Relaxed structures: Pmmn RuB2(100) on P-3m1 CaZn2P2(0001)

3 cells of RuB2(100) on 4 of CaZn2P2(0001), with [001] along [11-20]; the film is strained by −0.5% and −0.8% in the plane and +0.8% along its normal. The learned potential PET-MAD placed the film on the substrate, for up to three pairs of terminations. DFT then relaxed up to 6 Å on each side of the interface, with the rest of the substrate held and the rest of the film rigid, and the same atoms of each slab alone.

The interface (48 B, 16 Ca, 32 P, 24 Ru and 32 Zn atoms), relaxed in r2SCAN+rVV10:
152
Lattice="4.0037 0 0 0 13.8693 0 0 0 50.4" pbc="T T F"
Zn 2 1.157 6.869
Zn 4.002 4.624 6.869
Zn 2 8.091 6.869
Zn 4.002 11.559 6.869
P 4.001 2.312 7.225
P 1.999 5.779 7.225
P 4.001 9.246 7.225
P 1.999 12.713 7.225
Ca 4.003 0 9.137
Ca 2.001 3.467 9.137
Ca 4.003 6.935 9.137
Ca 2.001 10.402 9.137
P 2.002 1.155 10.908
P 0 4.622 10.908
P 2.002 8.09 10.908
P 0 11.557 10.908
Zn 0 2.312 11.604
Zn 2.002 5.779 11.604
Zn 0 9.246 11.604
Zn 2.002 12.713 11.604
Zn 2.002 1.156 13.412
Zn 0 4.623 13.412
Zn 2.002 8.09 13.412
Zn 0 11.558 13.412
P 0 2.312 14.116
P 2.002 5.779 14.116
P 0 9.246 14.116
P 2.002 12.713 14.116
Ca 0 0 15.903
Ca 2.002 3.467 15.903
Ca 0 6.935 15.903
Ca 2.002 10.402 15.903
P 2.002 1.156 17.69
P 0 4.623 17.69
P 2.002 8.09 17.69
P 0 11.558 17.69
Zn 0 2.312 18.394
Zn 2.002 5.779 18.394
Zn 0 9.246 18.394
Zn 2.002 12.713 18.394
Zn 2.002 1.156 20.202
Zn 0 4.623 20.202
Zn 2.002 8.09 20.202
Zn 0 11.558 20.202
P 0 2.312 20.907
P 2.002 5.779 20.907
P 0 9.246 20.907
P 2.002 12.713 20.907
Ca 0 0 22.693
Ca 2.002 3.467 22.693
Ca 0 6.935 22.693
Ca 2.002 10.402 22.693
P 2.002 1.156 24.48
P 0 4.623 24.48
P 2.002 8.09 24.48
P 0 11.558 24.48
Zn 0 2.312 25.184
Zn 2.002 5.779 25.184
Zn 0 9.246 25.184
Zn 2.002 12.713 25.184
Zn 2.002 1.156 26.992
Zn 0 4.623 26.992
Zn 2.002 8.09 26.992
Zn 0 11.558 26.992
P 3.985 2.282 27.654
P 2.002 5.803 27.669
P 0.014 9.244 27.727
P 2.011 12.703 27.717
Ca 1.926 3.5 29.305
Ca 0.026 13.852 29.432
Ca 0.047 6.963 29.584
Ca 2.059 10.326 29.565
P 3.803 4.606 30.927
P 0.099 11.577 31.231
Zn 3.968 2.397 31.432
P 1.988 1.168 31.65
P 2.05 8.067 31.608
Zn 2.061 12.743 31.691
Zn 1.734 4.726 32.275
Zn 0.18 9.347 32.264
B 3.015 7.747 33.414
B 3.009 1.442 33.525
Ru 1.071 2.357 33.736
B 3.017 3.211 33.744
B 3.026 6.009 33.655
Ru 1.079 6.882 33.658
Ru 1.029 11.551 33.726
B 2.981 12.458 33.709
B 2.984 10.715 33.762
Ru 3.843 9.221 34.94
Ru 3.834 0.014 34.983
B 1.905 0.926 35.034
B 1.916 8.274 34.986
B 1.869 10.101 35.04
B 1.923 3.731 35.103
Ru 3.876 4.637 35.052
B 1.925 5.538 35.067
B 1.87 12.995 35.05
B 3.011 1.393 36.475
Ru 1.062 2.303 36.546
B 3.017 3.215 36.506
B 3.016 6.028 36.501
Ru 1.061 6.932 36.526
B 3.009 7.847 36.455
B 3 10.632 36.462
Ru 1.057 11.549 36.521
B 3 12.467 36.472
B 1.929 0.907 37.932
B 1.93 3.705 37.944
Ru 3.88 4.622 37.932
B 1.929 5.535 37.935
B 1.932 8.321 37.922
Ru 3.877 9.244 37.88
B 1.928 10.159 37.926
B 1.927 12.942 37.928
Ru 3.876 13.856 37.9
B 3.025 1.391 39.37
Ru 1.079 2.306 39.379
B 3.027 3.22 39.372
B 3.025 6.014 39.37
Ru 1.079 6.929 39.379
B 3.027 7.843 39.372
B 3.025 10.637 39.37
Ru 1.079 11.552 39.379
B 3.027 12.466 39.372
B 1.952 0.903 40.817
B 1.952 3.708 40.815
Ru 3.895 4.619 40.755
B 1.952 5.526 40.817
B 1.952 8.331 40.815
Ru 3.895 9.242 40.755
B 1.952 10.149 40.817
B 1.952 12.954 40.815
Ru 3.895 13.865 40.755
B 3.062 1.408 42.273
Ru 1.114 2.308 42.313
B 3.063 3.205 42.276
B 3.062 6.031 42.273
Ru 1.114 6.931 42.313
B 3.063 7.828 42.276
B 3.062 10.654 42.273
Ru 1.114 11.554 42.313
B 3.063 12.451 42.276
Ru 3.899 4.619 43.51
Ru 3.899 9.242 43.51
Ru 3.899 13.866 43.51
B 1.942 0.844 43.583
B 1.944 3.776 43.58
B 1.942 5.468 43.583
B 1.944 8.399 43.58
B 1.942 10.091 43.583
B 1.944 13.022 43.58

The strained slab of Pmmn RuB2(100) alone (48 B and 24 Ru atoms), relaxed in r2SCAN+rVV10:
72
Lattice="4.0037 0 0 0 13.8693 0 0 0 23.04" pbc="T T F"
B 2.993 1.437 6.541
B 2.993 3.145 6.541
B 2.993 6.06 6.541
B 2.993 7.768 6.541
B 2.993 10.683 6.541
B 2.993 12.392 6.541
Ru 1.038 2.291 6.697
Ru 1.038 6.914 6.697
Ru 1.038 11.537 6.697
Ru 3.876 4.603 7.811
Ru 3.876 9.226 7.811
Ru 3.876 13.849 7.811
B 1.911 0.879 7.889
B 1.911 3.703 7.889
B 1.911 5.502 7.889
B 1.911 8.326 7.889
B 1.911 10.125 7.889
B 1.911 12.95 7.889
B 3.015 1.373 9.334
B 3.015 3.209 9.334
B 3.015 5.997 9.334
B 3.015 7.832 9.334
B 3.015 10.62 9.334
B 3.015 12.455 9.334
Ru 1.068 2.291 9.424
Ru 1.068 6.914 9.424
Ru 1.068 11.537 9.424
B 1.95 0.898 10.794
B 1.95 3.684 10.794
Ru 3.897 4.603 10.757
B 1.95 5.521 10.794
B 1.95 8.308 10.794
Ru 3.897 9.226 10.757
B 1.95 10.144 10.794
B 1.95 12.931 10.794
Ru 3.897 13.849 10.757
B 3.048 1.376 12.238
Ru 1.101 2.291 12.246
B 3.049 3.206 12.239
B 3.048 6 12.238
Ru 1.101 6.915 12.246
B 3.049 7.829 12.239
B 3.048 10.623 12.238
Ru 1.101 11.538 12.246
B 3.049 12.452 12.239
Ru 3.917 4.605 13.622
Ru 3.917 9.228 13.622
Ru 3.917 13.851 13.622
B 1.974 0.889 13.684
B 1.974 3.694 13.682
B 1.974 5.512 13.684
B 1.974 8.317 13.682
B 1.974 10.135 13.684
B 1.974 12.94 13.682
B 3.084 1.394 15.141
B 3.085 3.191 15.143
B 3.084 6.017 15.141
B 3.085 7.814 15.143
B 3.084 10.64 15.141
B 3.085 12.437 15.143
Ru 1.136 2.293 15.18
Ru 1.136 6.917 15.18
Ru 1.136 11.54 15.18
B 1.966 3.761 16.447
Ru 3.921 4.605 16.377
B 1.966 8.384 16.447
Ru 3.921 9.228 16.377
B 1.966 13.008 16.447
Ru 3.921 13.851 16.377
B 1.964 0.83 16.45
B 1.964 5.453 16.45
B 1.964 10.076 16.45
